Relaxed point defects in Cs2Ti2GaAlO8 (P21)

Each is one defect in a periodic cell, named by the atoms that it adds and removes. Nearby atoms may have rearranged, and its site needn't be the most stable one. Unless it was free, the lattice is the bulk crystal's, which may come from another functional.

One interstitial H atom (Al4Cs8Ga4HO32Ti8, charge -1), loosely relaxed in r2SCAN:
57
Lattice="9.1436 -5.7365 0.0163 -9.1436 -5.7365 -0.0163 0.017 -5.7365 -9.907" pbc="T T T"
O -6.45 -11.467 -9.798
O -2.453 -11.631 -9.488
O 6.805 -11.674 -9.416
O 2.457 -11.547 -9.443
O 0.141 -15.804 -9.246
O 0.05 -10.058 -9.208
Ti -7.212 -9.946 -9.199
Ga -1.762 -9.968 -9.109
Ti 1.837 -9.825 -9.122
Ga 7.469 -10.013 -9.022
H 1.358 -7.723 -8.944
Cs -4.625 -12.899 -7.795
Cs 4.548 -12.811 -7.753
O -6.718 -9.505 -7.499
O -2.214 -9.458 -7.403
O 2.459 -9.542 -7.418
O 7.062 -9.514 -7.3
Cs 0.098 -12.822 -7.052
Cs -0.11 -7.172 -6.759
Al -6.326 -9.866 -5.838
Al 2.845 -9.867 -5.754
O -4.574 -9.895 -5.721
Ti -2.783 -9.888 -5.74
O 4.602 -9.884 -5.673
Ti 6.394 -9.867 -5.647
O 2.181 -5.688 -5.322
O -2.153 -11.512 -5.189
O 2.212 -11.398 -5.171
O -2.168 -5.753 -5.082
O -6.975 -8.608 -4.801
O 2.165 -8.596 -4.73
O -2.17 -8.595 -4.602
O 6.973 -8.563 -4.506
O 4.573 -7.012 -4.279
Ti 2.79 -6.975 -4.176
O -4.532 -7.063 -4.118
Ti -6.339 -7.031 -4.107
Al -2.79 -7.04 -4.063
Al 6.31 -6.993 -4.092
Cs 0.117 -10.138 -2.843
Cs 0.119 -4.17 -2.817
O 2.242 -6.521 -2.506
O -6.901 -6.76 -2.444
O -2.304 -6.712 -2.423
O 6.618 -6.545 -2.436
Cs -4.468 -9.937 -2.227
Cs -4.566 -4.423 -2.044
O -0.086 -1.369 -1.098
Ti 7.306 -7.092 -0.841
Ga 1.828 -6.996 -0.782
O 0 -7.151 -0.664
Ti -1.778 -7.131 -0.744
O 2.525 -3.235 -0.693
Ga 1.742 -1.5 -0.597
O 2.529 -8.651 -0.411
O -2.449 -3.023 -0.412
O -2.433 -8.764 -0.264

One interstitial H atom (Al4Cs8Ga4HO32Ti8, atomic moments summing to 0.8 μB), loosely relaxed in r2SCAN:
57
Lattice="9.1436 -5.7365 0.0163 -9.1436 -5.7365 -0.0163 0.017 -5.7365 -9.907" pbc="T T T"
O 2.501 -11.623 -9.639
O 6.782 -11.615 -9.625
O -2.414 -11.597 -9.522
O -6.783 -11.635 -9.391
Ga -1.727 -9.953 -9.105
O 0.098 -9.966 -9.061
Ti 1.882 -9.984 -9.114
Ga 7.341 -9.968 -9.05
Ti -7.341 -9.939 -9.085
O 0.013 -15.648 -8.867
Cs -4.584 -12.917 -7.829
Cs 4.615 -12.818 -7.835
O 2.517 -9.596 -7.466
O -6.583 -9.403 -7.537
O 6.601 -9.605 -7.413
O -2.272 -9.428 -7.432
Cs 0.027 -7.175 -7.073
Cs 0.012 -12.988 -6.985
Al -6.299 -9.833 -5.865
Ti -2.73 -9.933 -5.762
Al 2.714 -9.934 -5.758
Ti 6.222 -10.007 -5.694
O -4.541 -9.79 -5.599
O 4.442 -10.099 -5.467
O 2.243 -5.695 -5.452
O -2.187 -11.612 -5.337
O 1.869 -11.368 -5.233
O -2.245 -5.902 -5.237
O -6.999 -8.616 -4.85
O 2.091 -8.561 -4.844
H -4.579 -8.42 -4.735
O -2.064 -8.699 -4.588
O 6.928 -8.691 -4.632
O -4.518 -7.529 -4.267
O 4.592 -7.099 -4.315
Ti 2.803 -6.988 -4.288
Al 6.337 -7.093 -4.204
Al -2.77 -7.151 -4.126
Ti -6.497 -6.925 -4.147
Cs 0.093 -4.24 -2.974
Cs 0.125 -10.022 -2.885
O 6.776 -6.669 -2.568
O 2.274 -6.574 -2.602
O -2.466 -6.63 -2.501
O -6.55 -6.36 -2.383
Cs -4.51 -4.149 -2.153
Cs 4.604 -4.395 -2.038
O 0.055 -1.315 -0.994
Ti -1.837 -7.07 -0.85
Ga 1.773 -7.097 -0.918
Ti 7.414 -7.088 -0.923
Ga -7.254 -7.043 -0.856
O -0.056 -7.046 -0.904
O 2.306 -8.807 -0.511
O -2.431 -8.718 -0.359
O -2.327 -2.997 -0.439
O 2.469 -2.995 -0.396

One interstitial H atom (Al8Cs16Ga8HO64Ti16, charge +1), loosely relaxed in r2SCAN:
113
Lattice="-9.1606 0 9.8906 9.1266 0 9.9233 -9.1436 11.473 -0.0163" pbc="T T T"
Ga -1.751 1.552 0.828
Cs -4.596 4.279 2.064
O -2.193 2.064 2.524
O -6.9 7.741 2.467
Cs -9.238 10.082 2.792
O -4.605 1.58 4.095
Al -6.35 7.281 4.058
O -4.603 7.306 4.068
Ti -2.813 7.311 4.137
Ti -2.812 1.586 4.156
O -6.951 5.71 4.536
O -11.34 11.415 4.639
O -7.065 11.438 4.597
O -2.205 5.681 4.672
O -6.962 2.792 5.199
O 2.193 2.782 5.193
O -6.902 8.512 5.216
O -2.218 2.856 5.331
O -11.346 8.595 5.287
O -2.273 8.601 5.331
O -4.521 10.466 5.391
Ti -6.353 4.435 5.709
Al -11.95 10.182 5.737
Ti -6.383 10.166 5.68
O -4.561 4.444 5.756
Al -2.81 4.446 5.779
Cs -0.018 1.476 7.028
Cs -9.155 7.157 7
Cs 0.025 7.187 7
O -6.974 4.879 7.351
O -2.291 4.875 7.394
O 2.223 4.869 7.37
O -11.45 10.607 7.359
O -6.773 10.576 7.37
O -2.5 10.613 7.408
Cs -4.576 1.421 7.755
Cs -4.566 7.078 7.848
Cs 4.568 1.487 7.907
Ti -10.938 10.138 9.026
Ti -10.963 4.405 9.07
Ga -7.361 4.395 9.071
Ti -1.829 4.414 9.084
Ga 1.773 4.41 9.086
O -9.147 10.12 9.072
Ga -7.325 10.132 9.08
O -0.085 10.132 9.061
Ti -1.869 10.162 9.063
O -9.185 4.353 9.198
O -0.049 4.36 9.212
O -6.664 2.76 9.522
O -2.535 2.795 9.545
O 2.437 2.766 9.547
O -11.626 8.519 9.504
O -6.642 8.5 9.522
O -2.529 8.542 9.551
O -11.646 5.642 10.233
O -6.654 5.642 10.224
O -2.516 5.65 10.248
O 2.472 5.668 10.231
O -15.837 11.367 10.178
O -11.63 11.352 10.208
O -6.684 11.394 10.244
O -2.449 11.382 10.289
O -9.117 7.24 10.533
O -0.002 7.249 10.538
O -0.028 1.491 10.634
O -9.08 1.517 10.687
Ti -7.296 1.526 10.709
Ga -1.851 1.53 10.68
Ti 1.758 1.542 10.722
Ga -10.938 7.272 10.672
Ti -7.339 7.266 10.684
Ga -1.823 7.285 10.693
Ti 1.772 7.286 10.689
Cs -13.754 9.895 11.771
Cs -4.609 4.361 11.989
Cs -4.606 10.044 11.999
O -6.673 1.926 12.378
O -2.365 1.977 12.396
O 2.237 2.012 12.4
O -6.882 7.717 12.377
O -11.338 7.763 12.394
O -2.205 7.774 12.411
Cs -9.122 10.048 12.715
Cs -9.189 4.336 12.763
Cs -0.031 4.354 12.763
Al -6.378 1.521 14.034
Al 2.771 1.571 14.007
Al -6.362 7.298 13.993
O -4.611 7.296 14.01
Ti -2.776 1.555 14.084
Ti -2.817 7.315 14.054
O -4.621 1.212 14.284
O -6.957 11.446 14.424
O -6.949 5.704 14.454
O -2.19 5.679 14.575
O -11.206 11.453 14.602
H -4.576 0.031 14.804
O -6.981 8.526 15.091
O -2.201 2.869 15.172
Ti -6.353 4.424 15.607
O -4.558 4.376 15.59
Al -11.923 10.21 15.636
Ti -6.363 10.171 15.592
O -4.571 10.17 15.631
Al -2.81 4.452 15.666
Cs 0.039 1.485 16.934
O -6.966 10.644 17.232
O -2.327 4.837 17.297
Cs -4.589 7.175 17.679
Ga -7.413 10.139 18.928
O -6.711 8.515 19.406
O -2.493 2.775 19.467
